Relaxed structures from a DFT study of these cases:
- Mg in place of one Si atom 0.6 Å below the Ni-terminated δ-Ni2Si(100) surface; axes b < a < c
- Mg in place of one Si atom 3.1 Å below the Ni-terminated δ-Ni2Si(100) surface; axes b < a < c
- Mg in place of one Si atom 3.5 Å below the Ni-terminated δ-Ni2Si(100) surface; axes b < a < c

They can include metastable forms, forms that only their symmetry keeps from distorting, and reference structures, such as a clean host or a free molecule. Many lattices were held, and may come from another functional. Learned potentials proposed many of the starting structures, and made any amorphous part.

A slab (1 Mg, 40 Ni and 19 Si atoms), relaxed in rev-vdW-DF2 with the first 24 atoms held:
60
Lattice="7.9554 0 0 -3.4654 6.5672 0 0 0 25.6" pbc="T T F"
Ni 0.833 1.489 5.5
Ni -0.9 4.773 5.5
Ni 3.056 2.662 6.145
Ni 1.323 5.945 6.145
Si 6.811 0.446 6.372
Si 5.078 3.729 6.372
Si 2.833 0.446 6.732
Si 1.101 3.729 6.732
Ni -0.922 2.662 6.958
Ni -2.655 5.945 6.958
Ni 4.811 1.489 7.603
Ni 3.078 4.773 7.603
Ni 1.412 1.794 8.006
Ni -0.321 5.078 8.006
Ni 7.145 0.622 8.652
Ni 5.412 3.905 8.652
Si 3.39 2.838 8.878
Si 1.657 6.122 8.878
Si -0.588 2.838 9.238
Si -2.321 6.122 9.238
Ni 3.167 0.622 9.464
Ni 1.434 3.905 9.464
Ni 5.39 1.794 10.109
Ni 3.657 5.078 10.109
Ni 0.814 1.479 10.53
Ni -0.915 4.764 10.511
Ni 3.054 2.661 11.148
Ni 1.323 5.946 11.127
Si 6.809 0.445 11.415
Si 5.081 3.731 11.398
Si 2.824 0.452 11.751
Si 1.101 3.718 11.752
Ni -0.921 2.663 12.033
Ni -2.653 5.946 12.033
Ni 4.808 1.47 12.596
Ni 3.061 4.781 12.596
Ni -0.329 5.074 12.949
Ni 1.338 1.756 13.026
Ni 7.089 0.593 13.695
Ni 5.419 3.909 13.664
Si 3.4 2.844 13.878
Si 1.623 6.104 13.949
Ni 3.099 0.62 14.391
Si -0.678 2.769 14.364
Ni 1.394 3.85 14.391
Si -2.429 6.086 14.363
Ni 5.251 1.776 15.116
Ni 3.564 4.973 15.116
Ni -0.698 4.88 15.361
Ni 0.785 1.463 15.613
Ni 2.877 2.568 16.075
Ni 1.313 5.94 16.167
Si 2.734 0.355 16.738
Ni -1.139 2.912 16.664
Si 0.969 3.698 16.738
Ni -2.571 5.624 16.665
Si 4.714 3.536 16.963
Mg 6.947 0.517 17.288
Ni 4.573 1.391 17.494
Ni 2.864 4.631 17.493

A slab (1 Mg, 40 Ni and 19 Si atoms), relaxed in rev-vdW-DF2 with the first 24 atoms held:
60
Lattice="7.9554 0 0 -3.4654 6.5672 0 0 0 25.6" pbc="T T F"
Ni 0.833 1.489 5.5
Ni -0.9 4.773 5.5
Ni 3.056 2.662 6.145
Ni 1.323 5.945 6.145
Si 6.811 0.446 6.372
Si 5.078 3.729 6.372
Si 2.833 0.446 6.732
Si 1.101 3.729 6.732
Ni -0.922 2.662 6.958
Ni -2.655 5.945 6.958
Ni 4.811 1.489 7.603
Ni 3.078 4.773 7.603
Ni 1.412 1.794 8.006
Ni -0.321 5.078 8.006
Ni 7.145 0.622 8.652
Ni 5.412 3.905 8.652
Si 3.39 2.838 8.878
Si 1.657 6.122 8.878
Si -0.588 2.838 9.238
Si -2.321 6.122 9.238
Ni 3.167 0.622 9.464
Ni 1.434 3.905 9.464
Ni 5.39 1.794 10.109
Ni 3.657 5.078 10.109
Ni 0.856 1.515 10.511
Ni -0.866 4.777 10.511
Ni 3.075 2.664 11.149
Ni 1.334 5.961 11.149
Si 6.835 0.465 11.361
Si 5.108 3.738 11.362
Si 1.133 3.747 11.743
Si 2.836 0.448 11.82
Ni -2.635 5.956 11.887
Ni -0.884 2.682 11.985
Ni 4.824 1.497 12.569
Ni 3.119 4.796 12.598
Ni 1.388 1.832 13.043
Ni -0.304 5.039 13.043
Ni 7.079 0.677 13.603
Ni 5.42 3.822 13.603
Si 3.396 2.865 13.872
Si 1.682 6.114 13.874
Si -0.605 2.83 14.331
Ni 3.257 0.67 14.418
Mg -2.341 6.112 14.358
Ni 1.408 3.892 14.482
Ni 5.402 1.802 15.099
Ni 3.55 5.023 15.101
Ni 0.877 1.603 15.708
Ni -0.782 4.747 15.708
Ni 3.046 2.655 16.106
Ni 1.311 5.942 16.107
Si 2.804 0.431 16.698
Si 6.765 0.406 16.685
Si 5.019 3.716 16.684
Si 1.108 3.734 16.828
Ni -0.955 2.646 16.869
Ni -2.67 5.939 16.895
Ni 4.769 1.468 17.411
Ni 3.058 4.763 17.444

A slab (1 Mg, 40 Ni and 19 Si atoms), relaxed in rev-vdW-DF2 with the first 24 atoms held:
60
Lattice="7.9554 0 0 -3.4654 6.5672 0 0 0 25.6" pbc="T T F"
Ni 0.833 1.489 5.5
Ni -0.9 4.773 5.5
Ni 3.056 2.662 6.145
Ni 1.323 5.945 6.145
Si 6.811 0.446 6.372
Si 5.078 3.729 6.372
Si 2.833 0.446 6.732
Si 1.101 3.729 6.732
Ni -0.922 2.662 6.958
Ni -2.655 5.945 6.958
Ni 4.811 1.489 7.603
Ni 3.078 4.773 7.603
Ni 1.412 1.794 8.006
Ni -0.321 5.078 8.006
Ni 7.145 0.622 8.652
Ni 5.412 3.905 8.652
Si 3.39 2.838 8.878
Si 1.657 6.122 8.878
Si -0.588 2.838 9.238
Si -2.321 6.122 9.238
Ni 3.167 0.622 9.464
Ni 1.434 3.905 9.464
Ni 5.39 1.794 10.109
Ni 3.657 5.078 10.109
Ni 0.798 1.47 10.522
Ni -0.898 4.774 10.524
Ni 3.022 2.644 11.098
Ni 1.328 5.948 11.135
Si 5.094 3.738 11.363
Si 6.783 0.431 11.495
Si 2.872 0.438 11.805
Si 1.117 3.765 11.806
Ni -0.895 2.662 12.017
Ni -2.639 5.967 12.017
Ni 4.78 1.627 12.549
Ni 3.175 4.671 12.549
Ni 1.403 1.79 13.002
Ni -0.454 5.008 13.025
Ni 5.387 3.893 13.636
Ni 7.226 0.664 13.731
Mg 1.63 6.108 13.798
Si 3.374 2.831 13.958
Si -0.667 2.831 14.353
Si -2.371 6.061 14.354
Ni 3.043 0.64 14.511
Ni 1.379 3.793 14.511
Ni 5.298 1.839 15.089
Ni 3.641 4.978 15.089
Ni 0.855 1.501 15.621
Ni -0.859 4.794 15.588
Ni 2.996 2.63 16.191
Ni 1.217 5.889 16.184
Si 6.691 0.383 16.578
Si 2.79 0.425 16.83
Ni -0.978 2.642 16.778
Si 1.059 3.705 16.83
Ni -2.703 5.911 16.778
Si 4.958 3.666 16.869
Ni 4.777 1.431 17.441
Ni 3.01 4.777 17.442
